Relaxed crystal structures

Bi3(TeO6)(BO3) (P63), relaxed in HSE06:
{"group": "P6_3", "cell": {"a": 8.824, "c": 5.904}, "sites": [["Bi", "6c", 0.0427, 0.344, 0], ["B", "2a", 0, 0, 0.1814], ["Te", "2b", "1/3", "2/3", 0.522], ["O", "6c", 0.0825, 0.1793, 0.6778], ["O", "6c", 0.1263, 0.5846, 0.7071], ["O", "6c", 0.2157, 0.7547, 0.3364]]}

B2O3 (Fdd2), relaxed in HSE06:
{"group": "Fdd2", "cell": {"a": 4.878, "b": 14.931, "c": 7.258}, "sites": [["B", "16b", 0.0121, 0.0835, 0.056], ["O", "16b", 0.151, 0.0947, 0.2181], ["O", "8a", 0, 0, -0.0177]]}

BiB3O6 (C2221), relaxed in HSE06:
{"group": "C222_1", "cell": {"a": 5.815, "b": 6.556, "c": 13.111}, "sites": [["Bi", "4a", 0.877, 0, 0], ["B", "4b", 0, 0.7899, 0.25], ["B", "8c", 0.6763, 0.5993, 0.1556], ["O", "8c", 0.8024, 0.6611, 0.2344], ["O", "8c", 0.544, 0.4213, 0.1599], ["O", "8c", 0.6495, 0.695, 0.0631]]}

Te3O8 (C2), relaxed in HSE06:
{"group": "C2", "cell": {"a": 23.333, "b": 4.87, "c": 5.246, "beta": 91.86}, "sites": [["Te", "4c", 0.0755, 0, 0.5374], ["Te", "4c", 0.0768, 0.5039, 0.0383], ["Te", "4c", 0.2082, 0.8286, 0.3089], ["O", "4c", 0.0991, 0.3103, 0.7379], ["O", "4c", 0.0554, 0.818, 0.8395], ["O", "4c", 0.0537, 0.6852, 0.3418], ["O", "4c", 0.0986, 0.186, 0.2373], ["O", "4c", 0.1532, 0.871, 0.5665], ["O", "4c", 0.1524, 0.6298, 0.0728], ["O", "4c", 0.2652, -0.0162, 0.5928], ["O", "2a", 0, 0.3652, 0], ["O", "2b", 0, 0.1449, 0.5]]}

Te2O5 (Pna21), relaxed in HSE06:
{"group": "Pna2_1", "cell": {"a": 15.826, "b": 5.389, "c": 4.751}, "sites": [["Te", "4a", 0.2542, 0.9148, 0], ["Te", "4a", 0.0625, 0.175, 0.8755], ["O", "4a", 0.2055, 0.6664, 0.2428], ["O", "4a", 0.2066, 0.1695, 0.238], ["O", "4a", 0.1455, 0.9235, 0.8203], ["O", "4a", 0.1406, 0.4175, 0.6726], ["O", "4a", 0.99, 0.8809, 0.031]]}

B2Te2O9 (Pnnn), relaxed in HSE06:
{"group": "Pnnn", "origin": 2, "cell": {"a": 4.785, "b": 5.263, "c": 14.705}, "sites": [["B", "4k", 0.25, 0.25, 0.1591], ["Te", "4e", 0.5, 0.5, 0.5], ["O", "2a", 0.25, 0.25, 0.25], ["O", "4k", 0.25, 0.25, 0.5514], ["O", "4l", 0.25, 0.75, 0.5419], ["O", "8m", 0.1722, 0.0285, 0.3841]]}

B2Te2O9 (P2/c), relaxed in HSE06:
{"group": "P2/n", "cell": {"a": 4.877, "b": 5.133, "c": 14.82, "beta": 95.43}, "sites": [["Te", "2d", 0, 0, 0.5], ["Te", "2c", 0.5, 0.5, 0.5], ["B", "4g", 0.2338, 0.213, 0.3391], ["O", "2e", 0.25, 0.1818, 0.25], ["O", "4g", 0.3226, 0.1987, 0.5461], ["O", "4g", 0.1934, 0.6921, 0.5308], ["O", "4g", 0.1118, 0.0095, 0.381], ["O", "4g", 0.3373, 0.437, 0.3801]]}

Te2O5 (P21212), relaxed in HSE06:
{"group": "P2_12_12", "cell": {"a": 15.957, "b": 4.743, "c": 5.398}, "sites": [["Te", "2a", 0, 0, 0.8914], ["Te", "2b", 0, 0.5, 0.3943], ["Te", "4c", 0.1857, 0.8744, 0.1685], ["O", "4c", 0.0428, 0.2503, 0.6483], ["O", "4c", 0.0453, 0.2443, 0.1448], ["O", "4c", 0.1069, 0.8198, 0.9052], ["O", "4c", 0.1044, 0.6763, 0.3981], ["O", "4c", 0.2611, 0.0303, 0.8814]]}

Te2O5 (P21/c), relaxed in HSE06:
{"group": "P2_1/c", "cell": {"a": 5.392, "b": 4.75, "c": 16.146, "beta": 97.54}, "sites": [["Te", "2a", 0, 0, 0], ["Te", "2d", 0.5, 0.5, 0], ["Te", "4e", 0.8044, 0.8613, 0.1866], ["O", "4e", 0.2589, 0.2567, 0.0438], ["O", "4e", 0.762, 0.2384, 0.0429], ["O", "4e", 0.0366, 0.8236, 0.1073], ["O", "4e", 0.5409, 0.673, 0.1047], ["O", "4e", 0.1205, 0.0127, 0.2642]]}

Te2O5 (C2/c), relaxed in HSE06:
{"group": "C2/c", "cell": {"a": 7.347, "b": 7.41, "c": 7.17, "beta": 104.99}, "sites": [["Te", "4a", 0, 0, 0], ["Te", "4e", 0, 0.588, 0.25], ["O", "4e", 0, 0.0944, 0.25], ["O", "8f", 0.0892, 0.7611, 0.1022], ["O", "8f", 0.2496, 0.5704, 0.4667]]}
